Relaxed structures from a DFT study of Sc on C's site in SiC (P63mc)

They can include metastable forms and reference structures, such as a clean host or a free molecule. Learned potentials proposed many of the starting structures, and made any amorphous part.

A periodic cell (C91ScSi92, charge +2, atomic moments summing to 0.6 μB), relaxed in r2SCAN:
184
Lattice="1.5389 7.9964 10.0772 10.7724 7.9964 0 -9.2335 10.6619 0" pbc="T T T"
Si 6.154 5.342 0.012
Si -4.625 7.991 -0.001
Si -1.548 7.985 0.019
Si 1.543 7.988 0.016
Si 4.617 8.004 0.002
Si -3.083 10.655 0.012
Si -0.002 10.652 0.014
Si 3.075 10.659 0.005
Si -4.609 13.333 0.001
Si -1.539 13.326 0.011
Si 1.541 13.321 0.009
C 1.731 2.778 1.729
C 0.004 5.334 1.883
C 3.105 5.359 1.879
C -4.623 7.996 1.887
C -1.544 7.991 1.901
C 1.545 7.995 1.897
C 4.629 8.008 1.893
C 7.713 8.008 1.91
C -6.155 10.663 1.88
C -3.079 10.657 1.894
C -0.003 10.657 1.896
C 3.071 10.661 1.891
C 6.114 10.696 1.865
C 9.258 10.672 1.875
C -4.583 13.333 1.886
C -1.531 13.319 1.894
C 1.541 13.318 1.893
C 4.605 13.333 1.88
C 7.692 13.329 1.89
C 0.006 15.94 1.869
C -3.066 16.002 1.898
C 3.072 15.993 1.884
C 1.556 18.679 1.876
Si 0.268 1.939 2.205
Si 7.609 9.83 2.428
Si 0.002 17.665 2.432
Si -1.535 4.465 2.523
Si 1.571 4.494 2.493
Si -3.085 7.114 2.524
Si 0.001 7.114 2.523
Si 3.088 7.12 2.522
Si 6.151 7.108 2.532
Si -4.615 9.77 2.52
Si -1.542 9.77 2.526
Si 1.534 9.772 2.524
Si 4.596 9.776 2.523
Si -6.1 12.439 2.495
Si -3.066 12.432 2.522
Si 0.002 12.43 2.526
Si 3.077 12.434 2.521
Si 6.142 12.467 2.517
Si -4.608 15.109 2.518
Si -1.548 15.082 2.527
Si 1.555 15.08 2.524
Si 4.614 15.105 2.516
Si 3.094 17.764 2.522
Sc 0.371 19.754 3.7
C 1.503 4.415 4.383
C -0.004 7.115 4.415
C 3.066 7.094 4.414
C -4.619 9.775 4.413
C -1.544 9.774 4.417
C 1.534 9.772 4.415
C 4.607 9.767 4.414
C 7.667 9.793 4.436
C -6.202 12.422 4.383
C -3.099 12.435 4.414
C -0.01 12.434 4.417
C 3.072 12.434 4.414
C 6.146 12.441 4.411
C 9.206 12.512 4.423
C -4.631 15.095 4.409
C -1.548 15.095 4.418
C 1.536 15.09 4.416
C 4.622 15.09 4.41
C 7.679 15.125 4.418
C 0.002 17.729 4.443
C 3.122 17.711 4.423
C -3.093 17.758 4.421
Si 2.946 21.248 4.941
Si 0.003 5.351 5.04
Si -1.545 8.002 5.04
Si 1.534 7.998 5.035
Si 4.596 7.988 5.043
Si -3.082 10.66 5.039
Si -0.007 10.658 5.037
Si 3.066 10.661 5.037
Si -4.649 13.32 5.031
Si -1.554 13.314 5.041
Si 1.53 13.312 5.041
Si 4.606 13.325 5.035
Si -6.176 15.968 5.031
Si -3.093 15.972 5.045
Si 6.145 16.002 5.043
Si 4.629 18.654 5.04
Si 6.119 10.677 5.051
Si 7.654 13.371 5.051
Si -0.005 15.944 5.064
Si 3.09 15.94 5.053
Si -1.602 18.618 5.104
Si 9.079 10.876 5.242
Si 1.645 18.42 5.25
C 1.534 7.994 6.923
C -3.086 10.659 6.927
C -0.007 10.66 6.924
C 3.077 10.663 6.922
C 6.154 10.657 6.927
C -4.639 13.319 6.915
C -1.553 13.321 6.926
C 1.532 13.325 6.926
C 4.614 13.334 6.916
C 7.682 13.333 6.937
C 10.765 13.323 6.928
C -6.174 15.979 6.915
C -3.088 15.984 6.928
C -0.008 15.978 6.945
C 3.072 15.98 6.939
C 6.148 15.998 6.929
C 9.228 15.992 6.929
C -4.622 18.65 6.925
C 4.605 18.655 6.927
C 3.023 21.29 6.879
C -1.548 18.649 6.957
C 1.539 18.61 7.046
C -0.037 21.344 7.037
Si -0.004 8.885 7.546
Si 3.075 8.881 7.542
Si 1.532 11.551 7.541
Si 4.623 11.563 7.529
Si -7.699 16.879 7.549
Si 4.584 22.194 7.526
Si -1.548 11.548 7.55
Si 7.654 11.574 7.613
Si -3.096 14.206 7.555
Si -0.013 14.199 7.565
Si 3.075 14.204 7.563
Si 6.146 14.228 7.562
Si 9.228 14.22 7.56
Si 1.533 16.827 7.622
Si -4.63 16.868 7.553
Si -1.55 16.86 7.579
Si 4.611 16.879 7.566
Si 7.689 16.882 7.557
Si -3.096 19.545 7.572
Si -0.015 19.535 7.598
Si 3.082 19.543 7.586
Si 6.145 19.543 7.552
Si 1.541 22.215 7.578
C 3.086 8.892 9.434
C -1.542 11.554 9.447
C 1.548 11.555 9.434
C 4.663 11.579 9.397
C -3.088 14.212 9.449
C -4.623 16.877 9.447
C 10.775 16.885 9.447
C 6.144 19.548 9.444
C 4.601 22.205 9.433
C 3.077 24.877 9.446
C -0.006 14.21 9.457
C 3.081 14.212 9.455
C 6.162 14.23 9.454
C 9.236 14.218 9.461
C -1.543 16.875 9.464
C 1.535 16.859 9.493
C 4.613 16.881 9.459
C 7.697 16.886 9.458
C -3.079 19.549 9.46
C -0.005 19.541 9.474
C 3.076 19.545 9.469
C -1.541 22.225 9.484
C 1.544 22.204 9.46
Si 1.544 7.999 10.042
Si 0.002 10.669 10.041
Si 3.138 10.699 9.96
Si 7.681 18.67 10.046
Si -1.547 13.33 10.074
Si 1.538 13.33 10.069
Si 4.63 13.34 10.066
Si 9.239 15.998 10.062
Si -4.617 18.653 10.067
Si 6.144 21.324 10.065
Si 1.542 23.977 10.053
Si 4.613 23.981 10.065

A periodic cell (C91ScSi92, charge +4, atomic moments summing to 0.7 μB), relaxed in r2SCAN:
184
Lattice="1.5389 7.9964 10.0772 10.7724 7.9964 0 -9.2335 10.6619 0" pbc="T T T"
Si 6.15 5.339 0.007
Si -1.545 7.993 0.011
Si 1.544 7.994 0.009
Si -3.078 10.656 0.006
Si 0.001 10.656 0.013
Si 3.075 10.659 0.004
Si -4.602 13.326 0.005
Si -1.539 13.323 0.01
Si 1.543 13.321 0.011
Si 0.121 1.853 1.693
C 1.639 2.726 1.802
C 0 5.336 1.879
C 3.085 5.339 1.884
C -4.622 7.996 1.882
C -1.544 7.995 1.893
C 1.543 7.996 1.892
C 4.623 8.001 1.889
C 7.708 8.005 1.902
C -6.155 10.661 1.878
C -3.08 10.66 1.887
C -0.003 10.658 1.893
C 3.071 10.661 1.889
C 6.107 10.696 1.857
C 9.243 10.664 1.861
C -4.611 13.327 1.889
C -1.54 13.318 1.891
C 1.54 13.319 1.892
C 4.606 13.334 1.88
C 7.691 13.327 1.881
C 0.003 15.935 1.863
C -3.074 15.996 1.893
C 3.07 15.996 1.881
C 1.541 18.672 1.861
Si 7.577 9.813 2.423
Si -0.028 17.648 2.427
Si -1.536 4.486 2.511
Si 1.542 4.481 2.503
Si -3.083 7.118 2.517
Si 0 7.123 2.517
Si 3.079 7.113 2.518
Si 6.138 7.099 2.526
Si -4.607 9.768 2.517
Si -1.541 9.773 2.52
Si 1.534 9.774 2.519
Si 4.588 9.771 2.516
Si -6.126 12.425 2.506
Si -3.076 12.431 2.52
Si -0.001 12.43 2.522
Si 3.076 12.435 2.518
Si 6.14 12.469 2.513
Si -4.618 15.104 2.518
Si -1.556 15.078 2.521
Si 1.556 15.077 2.52
Si 4.618 15.104 2.513
Si 3.112 17.756 2.512
Sc 0.406 19.776 3.657
C 1.504 4.418 4.395
C 0.001 7.123 4.41
C 3.072 7.098 4.41
C -4.611 9.779 4.408
C -1.54 9.778 4.411
C 1.542 9.777 4.412
C 4.621 9.768 4.408
C 7.711 9.802 4.409
C -6.204 12.424 4.397
C -3.095 12.44 4.411
C -0.007 12.438 4.412
C 3.077 12.438 4.41
C 6.154 12.443 4.406
C 9.212 12.53 4.41
C -4.626 15.1 4.409
C -1.542 15.106 4.41
C 1.543 15.096 4.411
C 4.63 15.09 4.406
C 7.683 15.129 4.41
C 3.14 17.711 4.41
C -3.081 17.766 4.414
C 0.033 17.761 4.415
Si 0.004 5.371 5.041
Si -1.544 8.008 5.031
Si 1.54 8.005 5.027
Si 4.604 7.993 5.039
Si -3.075 10.663 5.034
Si -0.003 10.662 5.026
Si 3.074 10.666 5.027
Si 6.126 10.685 5.044
Si -4.63 13.33 5.038
Si -1.547 13.32 5.036
Si 1.533 13.313 5.035
Si 4.609 13.325 5.033
Si 7.651 13.383 5.047
Si -6.157 15.983 5.035
Si -3.085 15.978 5.044
Si 6.15 16.005 5.04
Si 4.646 18.65 5.048
Si 0.004 15.943 5.055
Si 3.1 15.931 5.051
Si -1.591 18.625 5.097
Si 3.063 21.321 5.072
Si 9.114 10.913 5.226
Si 1.688 18.414 5.235
C 1.538 7.995 6.918
C -3.084 10.663 6.921
C -0.005 10.664 6.919
C 3.084 10.665 6.917
C 6.164 10.661 6.92
C -4.63 13.325 6.919
C -1.547 13.33 6.92
C 1.536 13.329 6.923
C 4.619 13.334 6.917
C 7.686 13.335 6.932
C 10.768 13.327 6.926
C -6.163 15.984 6.917
C -3.082 15.991 6.924
C -0.001 15.99 6.932
C 3.078 15.985 6.933
C 6.152 15.999 6.926
C 9.228 15.993 6.921
C -4.615 18.655 6.923
C -1.536 18.658 6.943
C 4.613 18.657 6.927
C 3.052 21.308 6.935
C 1.551 18.632 7.019
C -0.015 21.347 7.013
Si -0.007 8.885 7.519
Si 3.078 8.886 7.522
Si -1.551 11.556 7.529
Si 1.537 11.553 7.52
Si 4.628 11.564 7.523
Si -7.694 16.877 7.533
Si 7.69 16.885 7.549
Si 7.661 11.578 7.604
Si -3.087 14.213 7.554
Si -0.008 14.206 7.557
Si 3.079 14.207 7.559
Si 6.148 14.23 7.56
Si 9.227 14.224 7.555
Si 1.541 16.832 7.612
Si -4.621 16.875 7.552
Si -1.545 16.865 7.572
Si 4.618 16.879 7.565
Si -3.088 19.55 7.566
Si -0.007 19.541 7.591
Si 3.099 19.542 7.599
Si 6.152 19.548 7.551
Si 1.548 22.227 7.59
Si 4.615 22.209 7.556
C 3.085 8.892 9.432
C -1.563 11.566 9.434
C 1.547 11.556 9.432
C 4.668 11.58 9.411
C -3.087 14.217 9.446
C -0.005 14.215 9.449
C -4.622 16.88 9.445
C 10.769 16.882 9.429
C 6.141 19.552 9.441
C 4.609 22.208 9.447
C 3.077 24.854 9.435
C 3.081 14.214 9.451
C 6.16 14.227 9.453
C 9.235 14.216 9.455
C -1.541 16.879 9.455
C 1.538 16.868 9.48
C 4.615 16.882 9.455
C 7.695 16.886 9.451
C -3.076 19.55 9.452
C -0.001 19.544 9.464
C 3.079 19.545 9.471
C -1.538 22.221 9.477
C 1.543 22.203 9.462
Si 3.151 10.707 9.933
Si 1.539 7.963 9.96
Si -0.033 10.684 9.958
Si 9.225 15.992 10.049
Si 7.667 18.668 10.039
Si -1.549 13.345 10.067
Si 1.538 13.347 10.066
Si 4.626 13.348 10.071
Si -3.081 15.991 10.072
Si 6.152 15.998 10.075
Si -4.604 18.649 10.066
Si 6.15 21.325 10.069
Si 1.533 23.968 10.05
Si 4.625 23.977 10.068

A periodic cell (C47ScSi48, charge +4, atomic moments summing to 0.7 μB), relaxed in r2SCAN:
96
Lattice="0 0 10.0772 9.2335 5.3309 0 0 10.6619 0" pbc="T T T"
Si 3.067 5.367 0.015
Si 4.635 13.312 0.016
C 7.603 8.007 1.818
C 9.189 15.921 1.818
C 1.49 2.647 1.94
C 6.13 5.324 1.877
C 3.074 5.352 1.894
C 1.516 8.007 1.878
C 4.59 8.003 1.868
C 6.146 10.649 1.878
C 3.063 10.668 1.886
C 9.225 10.66 1.885
C 4.625 13.327 1.895
C 7.677 13.313 1.868
Si 9.081 7.029 2.119
Si 4.601 4.443 2.494
Si 1.542 4.498 2.486
Si 3.056 7.147 2.492
Si 6.096 7.095 2.49
Si 1.515 9.782 2.487
Si 4.606 9.771 2.503
Si 7.684 9.763 2.487
Si 3.118 12.428 2.486
Si 6.169 12.413 2.492
Si 9.218 12.445 2.503
Si 7.647 15.072 2.491
Sc 0.906 2.305 4.228
C 3.141 1.824 4.428
C 4.58 4.431 4.412
C 7.629 4.409 4.39
C 1.603 4.486 4.428
C 0.007 7.102 4.399
C 6.088 7.079 4.389
C 3.061 7.217 4.386
C 7.753 9.678 4.391
C 4.608 9.796 4.4
C 1.48 9.883 4.391
C 6.23 12.383 4.386
Si 6.127 5.322 5.046
Si 3.118 5.505 4.998
Si 1.497 8.042 5.041
Si 4.597 8.04 5.037
Si 6.167 10.617 5.04
Si 4.779 13.29 4.999
Si 7.714 13.299 5.037
Si 0.006 5.335 5.059
Si 9.091 5.273 5.098
Si 7.563 7.916 5.1
Si 3.075 10.677 5.06
Si 2.578 3.275 5.541
C 4.581 2.672 6.907
C 3.058 5.308 6.905
C 6.141 5.33 6.917
C 9.206 5.334 6.949
C 1.523 8.003 6.911
C 4.593 7.995 6.912
C 3.063 10.661 6.923
C 6.146 10.658 6.91
C 9.219 10.662 6.922
C 7.674 13.319 6.912
C 1.565 2.689 6.961
C 7.677 7.983 6.951
Si 9.221 8.9 7.548
Si 1.538 11.544 7.548
Si 6.161 3.567 7.555
Si 1.507 6.229 7.557
Si 4.625 6.229 7.554
Si 7.667 6.211 7.575
Si 3.058 8.884 7.559
Si 6.122 8.891 7.555
Si 4.602 11.53 7.558
Si 7.677 11.545 7.559
Si 9.214 14.195 7.555
Si 3.118 3.584 7.744
C 1.519 0.888 9.445
C 6.141 3.549 9.44
C 1.531 6.219 9.445
C 4.598 6.221 9.438
C 7.668 6.212 9.445
C 3.057 8.89 9.446
C 6.118 8.894 9.427
C 9.215 8.881 9.444
C 7.681 11.541 9.445
C 4.604 11.556 9.446
C 9.215 14.191 9.427
C 3.076 3.561 9.555
Si 7.64 8.003 10
Si 9.206 15.954 9.999
Si 1.503 2.654 10.064
Si 6.13 5.325 10.063
Si 1.522 8.001 10.064
Si 4.591 8.003 10.059
Si 3.065 10.661 10.063
Si 6.143 10.659 10.063
Si 9.22 10.665 10.062
Si 7.68 13.314 10.059

A periodic cell (C47ScSi48, charge +4, atomic moments summing to 0.6 μB), relaxed in r2SCAN:
96
Lattice="0 0 10.0772 9.2335 5.3309 0 0 10.6619 0" pbc="T T T"
C 1.617 2.701 1.817
C 3.113 5.339 1.838
C 4.649 13.34 1.837
C 0.021 5.34 1.853
C 6.189 5.339 1.888
C 1.567 7.991 1.856
C 4.651 8.001 1.873
C 7.742 8.014 1.899
C 0.046 10.679 1.899
C 3.104 10.662 1.854
C 6.173 10.677 1.858
C 7.721 13.34 1.873
Si 0.119 1.834 2.408
Si 1.575 4.475 2.446
Si 3.131 12.44 2.449
Si 4.635 4.444 2.47
Si 0.025 7.114 2.473
Si 3.109 7.103 2.461
Si 6.189 7.121 2.476
Si 1.582 9.758 2.464
Si 4.642 9.78 2.473
Si 7.71 9.806 2.465
Si 6.173 12.456 2.463
Si 7.73 15.112 2.478
C 1.554 4.476 4.343
C 3.122 12.424 4.345
C 4.625 4.44 4.371
C 7.718 4.46 4.408
C 0.018 7.114 4.383
C 3.12 7.06 4.361
C 6.19 7.107 4.407
C 1.655 9.686 4.358
C 4.639 9.774 4.384
C 7.686 9.9 4.359
C 6.144 12.486 4.363
Si 1.649 2.722 4.892
Si 4.621 2.683 5.007
Si 0.026 5.342 5.022
Si 3.102 5.314 5.007
Si 1.619 7.882 5.008
Si 4.558 7.999 5.03
Si 3.108 10.667 5.021
Si 6.104 10.776 5.008
Si 7.677 13.263 5.032
Si 6.11 5.296 5.052
Sc 8.534 6.7 5.086
Si 0.122 9.829 5.246
Si 7.034 8.509 5.252
C 1.474 2.619 6.808
C 3.071 5.318 6.882
C 6.138 5.312 6.914
C 1.54 7.98 6.897
C 4.6 7.983 6.91
C 7.664 7.987 6.912
C 3.077 10.649 6.891
C 6.148 10.658 6.897
C 9.229 10.654 6.892
C 4.609 13.314 6.882
C 7.68 13.306 6.912
C 9.217 15.959 6.911
Si 3.078 3.545 7.497
Si 0.002 3.567 7.524
Si 1.54 6.194 7.541
Si 3.071 8.881 7.55
Si 1.559 11.532 7.524
Si 7.696 11.532 7.55
Si 4.602 11.551 7.543
Si 4.598 6.205 7.55
Si 7.632 6.174 7.607
Si 6.093 8.9 7.608
Si 9.223 14.14 7.607
Si 6.139 14.194 7.552
C 0.016 3.552 9.408
C 3.086 3.551 9.384
C 1.552 6.216 9.419
C 4.633 6.219 9.43
C 3.093 8.88 9.43
C 4.628 11.549 9.421
C 1.553 11.551 9.408
C 7.706 11.552 9.43
C 6.17 14.217 9.432
C 7.712 6.221 9.454
C 0.016 8.882 9.463
C 6.169 8.886 9.464
Si 1.566 2.672 10.011
Si 0.013 5.336 10.04
Si 3.091 5.327 10.031
Si 3.096 10.656 10.041
Si 4.625 13.327 10.03
Si 6.159 5.324 10.067
Si 1.564 7.983 10.054
Si 4.624 7.989 10.064
Si 7.725 8.005 10.057
Si 0.03 10.67 10.058
Si 6.165 10.677 10.056
Si 7.7 13.324 10.063

A periodic cell (C47ScSi48, charge +5), relaxed in HSE06:
96
Lattice="0 0 10.0772 9.2335 5.3309 0 0 10.6619 0" pbc="T T T"
Si 0.01 5.348 0.014
Si 3.092 5.351 0.009
Si 1.554 7.984 0.019
Si 3.097 10.662 0.014
Si 6.153 10.681 0.018
Si 4.641 13.329 0.009
Si 0.139 1.857 1.672
C 1.649 2.729 1.825
C 0.008 5.324 1.902
C 3.09 5.344 1.901
C 6.171 5.34 1.925
C 9.228 5.354 1.876
C 1.528 8.008 1.906
C 4.559 8.037 1.877
C 7.713 7.98 1.877
C 6.16 10.646 1.906
C 3.076 10.672 1.902
C 4.634 13.331 1.901
C 7.7 13.256 1.878
Si 6.021 7.151 2.414
Si 7.664 14.966 2.414
Si 4.602 4.434 2.538
Si 1.549 4.473 2.521
Si 0.018 7.091 2.536
Si 3.052 7.11 2.531
Si 1.563 9.773 2.527
Si 4.611 9.798 2.537
Si 7.707 9.795 2.528
Si 3.109 12.433 2.521
Si 6.144 12.415 2.532
Sc 8.062 6.431 3.584
C 3.048 1.773 4.412
C 1.52 4.42 4.412
C 4.616 4.442 4.424
C 0.01 7.114 4.426
C 3.092 7.099 4.419
C 6.196 7.136 4.425
C 1.583 9.763 4.428
C 4.626 9.78 4.426
C 7.707 9.816 4.429
C 6.152 12.453 4.419
C 7.738 15.125 4.425
Si 1.585 2.692 5.103
Si 4.609 2.669 5.06
Si 3.078 5.323 5.06
Si 6.104 5.301 5.111
Si 0.02 5.352 5.069
Si 1.557 7.954 5.069
Si 4.583 8.023 5.069
Si 3.106 10.669 5.069
Si 6.127 10.7 5.068
Si 7.7 13.285 5.069
Si 7.531 8.235 5.282
Si 0.124 10.398 5.282
C 0.008 5.335 6.945
C 3.08 5.338 6.931
C 1.544 7.993 6.942
C 4.618 7.999 6.941
C 3.085 10.666 6.945
C 6.155 10.667 6.942
C 4.624 13.326 6.931
C 7.697 13.327 6.941
C 1.529 2.66 6.952
C 6.158 5.332 6.956
C 7.686 8.017 7.046
C 0.013 10.643 7.046
Si 3.112 3.573 7.545
Si 0.02 3.583 7.59
Si 1.55 6.218 7.58
Si 4.608 6.226 7.579
Si 7.68 6.211 7.585
Si 0.007 8.823 7.61
Si 3.073 8.89 7.573
Si 6.107 8.921 7.609
Si 7.696 11.543 7.573
Si 1.574 11.553 7.59
Si 4.621 11.559 7.58
Si 6.158 14.205 7.579
C 3.143 3.591 9.425
C 1.552 0.905 9.479
C 0.021 3.557 9.479
C 1.55 6.218 9.47
C 4.628 6.234 9.471
C 7.696 6.22 9.464
C 0.006 8.848 9.481
C 3.067 8.897 9.459
C 6.127 8.908 9.482
C 7.699 11.535 9.459
C 4.621 11.56 9.47
C 6.174 14.218 9.471
Si 1.638 2.723 9.96
Si 7.66 8.021 9.981
Si 0.004 10.619 9.981
Si 6.152 5.329 10.072
Si 4.588 8.01 10.063
Si 7.692 13.295 10.064

A periodic cell (C47ScSi48, charge +4, net moment 1 μB), relaxed in HSE06:
96
Lattice="0 0 10.0772 9.2335 5.3309 0 0 10.6619 0" pbc="T T T"
Si 0.009 5.348 0.012
Si 3.09 5.348 0.008
Si 6.155 5.331 -0.001
Si 1.554 7.985 0.017
Si 3.096 10.662 0.012
Si 6.154 10.68 0.017
Si 4.637 13.329 0.008
Si 0.132 1.856 1.73
C 1.647 2.729 1.824
C 0.003 0.021 1.889
C 0.01 5.331 1.899
C 3.09 5.343 1.899
C 6.174 5.341 1.926
C 1.535 8.006 1.903
C 4.571 8.031 1.88
C 7.714 7.99 1.889
C 3.082 10.671 1.899
C 6.161 10.653 1.902
C 4.632 13.332 1.9
C 7.701 13.269 1.88
Si 6.04 7.148 2.444
Si 7.669 14.981 2.443
Si 4.606 4.437 2.538
Si 1.548 4.475 2.523
Si 0.019 7.098 2.536
Si 3.059 7.108 2.535
Si 1.573 9.769 2.532
Si 4.617 9.795 2.536
Si 7.708 9.807 2.532
Si 3.109 12.431 2.524
Si 6.145 12.422 2.535
Sc 8.082 6.437 3.672
C 3.035 1.77 4.413
C 1.512 4.415 4.413
C 4.609 4.439 4.424
C 0.011 7.119 4.426
C 3.094 7.084 4.422
C 6.18 7.14 4.43
C 1.612 9.718 4.426
C 4.63 9.778 4.425
C 7.684 9.867 4.426
C 6.139 12.462 4.422
C 7.729 15.102 4.429
Si 1.52 2.66 5.081
Si 4.596 2.668 5.056
Si 3.071 5.314 5.056
Si 6.1 5.299 5.109
Si 0.014 5.359 5.062
Si 1.568 7.946 5.064
Si 4.591 8.015 5.066
Si 3.107 10.661 5.062
Si 6.126 10.711 5.064
Si 7.695 13.293 5.066
Si 7.577 8.252 5.237
Si 0.154 10.418 5.24
C 1.523 2.657 6.946
C 0.006 5.336 6.942
C 3.078 5.333 6.931
C 1.544 7.989 6.942
C 4.616 7.997 6.942
C 3.084 10.664 6.942
C 6.151 10.669 6.942
C 4.619 13.326 6.931
C 7.694 13.325 6.942
C 6.157 5.331 6.956
C 7.683 8.023 7.027
C 0.016 10.637 7.028
Si 3.1 3.567 7.54
Si 0.015 3.579 7.585
Si 1.547 6.217 7.578
Si 4.607 6.225 7.578
Si 7.688 6.215 7.571
Si 0.006 8.831 7.601
Si 3.073 8.887 7.571
Si 6.114 8.916 7.599
Si 7.694 11.544 7.571
Si 1.568 11.55 7.583
Si 4.619 11.558 7.577
Si 6.155 14.204 7.578
C 3.135 3.587 9.425
C 1.553 0.902 9.473
C 0.019 3.56 9.474
C 1.55 6.218 9.468
C 4.628 6.232 9.471
C 7.699 6.222 9.46
C 0.006 8.851 9.48
C 3.07 8.895 9.459
C 6.13 8.906 9.479
C 7.699 11.537 9.459
C 4.621 11.56 9.468
C 6.172 14.219 9.472
Si 1.627 2.716 9.963
Si 7.665 8.021 9.992
Si 0.006 10.624 9.992
Si 4.593 8.009 10.069
Si 7.693 13.299 10.068

A periodic cell (C47ScSi48, charge +3, net moment 2 μB), relaxed in HSE06:
96
Lattice="0 0 10.0772 9.2335 5.3309 0 0 10.6619 0" pbc="T T T"
Si 0.012 5.34 0.003
Si 6.163 5.335 -0.001
Si 1.553 7.99 0.014
Si 3.092 10.667 0.003
Si 6.157 10.677 0.013
C 1.708 2.763 1.775
C 0.017 0.022 1.893
C 0.015 5.33 1.893
C 6.183 5.347 1.926
C 3.106 5.354 1.89
C 1.542 8.005 1.901
C 4.579 8.037 1.879
C 7.723 8 1.893
C 3.085 10.676 1.893
C 6.165 10.66 1.901
C 4.65 13.34 1.89
C 7.711 13.274 1.879
Si 0.208 1.897 2.031
Si 6.057 7.161 2.442
Si 7.69 14.993 2.442
Si 4.618 4.443 2.532
Si 1.568 4.487 2.512
Si 0.024 7.096 2.532
Si 3.069 7.114 2.53
Si 1.571 9.771 2.532
Si 4.618 9.8 2.532
Si 7.708 9.803 2.532
Si 3.13 12.442 2.512
Si 6.156 12.428 2.53
Sc 8.059 6.43 3.706
C 3.037 1.768 4.4
C 1.511 4.413 4.4
C 4.603 4.435 4.419
C 0.005 7.113 4.423
C 3.086 7.081 4.42
C 6.148 7.135 4.441
C 1.607 9.714 4.427
C 4.623 9.776 4.422
C 7.677 9.862 4.427
C 6.136 12.457 4.419
C 7.713 15.084 4.44
Si 1.46 2.621 5.01
Si 4.587 2.663 5.046
Si 3.061 5.307 5.046
Si 0.013 5.349 5.054
Si 6.09 5.293 5.112
Si 1.562 7.943 5.061
Si 4.582 8.011 5.067
Si 3.1 10.664 5.054
Si 6.121 10.708 5.061
Si 7.69 13.289 5.067
Si 7.536 8.246 5.241
Si 0.136 10.399 5.241
C 1.508 2.648 6.908
C 0.003 5.332 6.934
C 3.073 5.331 6.921
C 1.538 7.987 6.941
C 4.609 7.997 6.945
C 3.08 10.663 6.934
C 6.147 10.665 6.941
C 4.615 13.323 6.921
C 7.691 13.32 6.945
C 6.151 5.328 6.959
C 7.673 8.02 7.029
C 0.01 10.631 7.028
Si 3.084 3.557 7.519
Si 0.012 3.572 7.578
Si 1.543 6.213 7.572
Si 4.603 6.221 7.576
Si 7.685 6.214 7.581
Si 0.002 8.834 7.61
Si 3.069 8.888 7.57
Si 6.114 8.912 7.61
Si 7.693 11.541 7.57
Si 1.561 11.551 7.578
Si 4.614 11.556 7.572
Si 6.151 14.202 7.576
C 3.127 3.582 9.402
C 1.556 0.902 9.461
C 0.02 3.562 9.462
C 1.551 6.221 9.463
C 4.63 6.232 9.469
C 7.702 6.224 9.466
C 0.009 8.867 9.485
C 3.073 8.896 9.457
C 6.145 8.901 9.485
C 7.702 11.54 9.457
C 4.624 11.56 9.463
C 6.173 14.22 9.469
Si 1.613 2.709 9.972
Si 7.691 8.011 10.035
Si 0.011 10.652 10.035
Si 3.092 5.342 10.073
Si 4.601 8.011 10.066
Si 4.633 13.334 10.073
Si 7.699 13.306 10.066

A periodic cell (C47ScSi48, charge +2, net moment 1 μB), relaxed in HSE06:
96
Lattice="0 0 10.0772 9.2335 5.3309 0 0 10.6619 0" pbc="T T T"
Si 6.163 5.335 0
Si 1.548 7.99 0.014
Si 6.155 10.673 0.014
C 1.743 2.783 1.735
C 0.022 0.029 1.896
C 0.015 5.328 1.888
C 6.185 5.348 1.923
C 3.113 5.361 1.879
C 1.543 8.004 1.902
C 4.579 8.038 1.878
C 7.731 8.001 1.895
C 3.083 10.676 1.887
C 6.165 10.661 1.902
C 4.66 13.343 1.879
C 7.712 13.274 1.878
Si 0.283 1.942 2.223
Si 6.07 7.168 2.439
Si 7.704 15 2.44
Si 4.624 4.446 2.526
Si 1.578 4.491 2.498
Si 0.023 7.093 2.529
Si 3.071 7.117 2.529
Si 1.559 9.777 2.535
Si 4.615 9.801 2.529
Si 7.708 9.789 2.534
Si 3.139 12.449 2.498
Si 6.16 12.428 2.529
Sc 8.061 6.432 3.701
C 3.03 1.764 4.385
C 1.505 4.408 4.385
C 4.597 4.431 4.414
C 3.076 7.08 4.418
C 6.133 7.127 4.442
C 1.588 9.717 4.431
C 4.613 9.771 4.42
C 7.671 9.844 4.431
C 6.13 12.45 4.418
C 9.23 12.437 4.42
C 7.699 15.075 4.442
Si 1.392 2.581 4.928
Si 4.576 2.656 5.035
Si 0.006 5.338 5.045
Si 3.05 5.301 5.035
Si 3.087 10.664 5.045
Si 6.09 5.292 5.102
Si 1.549 7.948 5.058
Si 4.58 8.005 5.065
Si 6.119 10.695 5.058
Si 7.684 13.292 5.065
Si 7.539 8.209 5.251
Si 0.106 10.422 5.251
C 1.487 2.635 6.867
C 3.065 5.327 6.911
C 1.53 7.983 6.941
C 4.601 7.994 6.945
C 3.072 10.66 6.928
C 6.14 10.659 6.94
C 9.23 10.657 6.928
C 4.607 13.318 6.911
C 7.685 13.314 6.945
C 6.144 5.324 6.956
C 7.654 8.018 7.046
C 9.232 15.946 7.046
Si 3.065 3.546 7.493
Si 0.004 3.561 7.57
Si 1.536 6.208 7.566
Si 4.597 6.216 7.57
Si 7.681 6.211 7.59
Si 3.061 8.884 7.566
Si 6.108 8.906 7.618
Si 1.547 11.549 7.57
Si 7.687 11.535 7.566
Si 4.606 11.552 7.566
Si 6.144 14.2 7.57
Si 9.229 14.163 7.618
C 3.121 3.579 9.376
C 1.553 0.901 9.454
C 0.018 3.559 9.454
C 1.548 6.219 9.459
C 4.628 6.231 9.463
C 7.7 6.222 9.474
C 0.006 8.868 9.492
C 3.069 8.894 9.455
C 6.144 8.898 9.492
C 7.699 11.538 9.455
C 4.621 11.557 9.459
C 6.171 14.219 9.463
Si 1.608 2.705 9.97
Si 4.627 2.674 10.061
Si 0.009 5.333 10.076
Si 3.091 5.336 10.061
Si 4.6 8.011 10.067
Si 7.7 8.005 10.062
Si 0.011 10.662 10.063
Si 3.084 10.668 10.075
Si 7.699 13.306 10.067
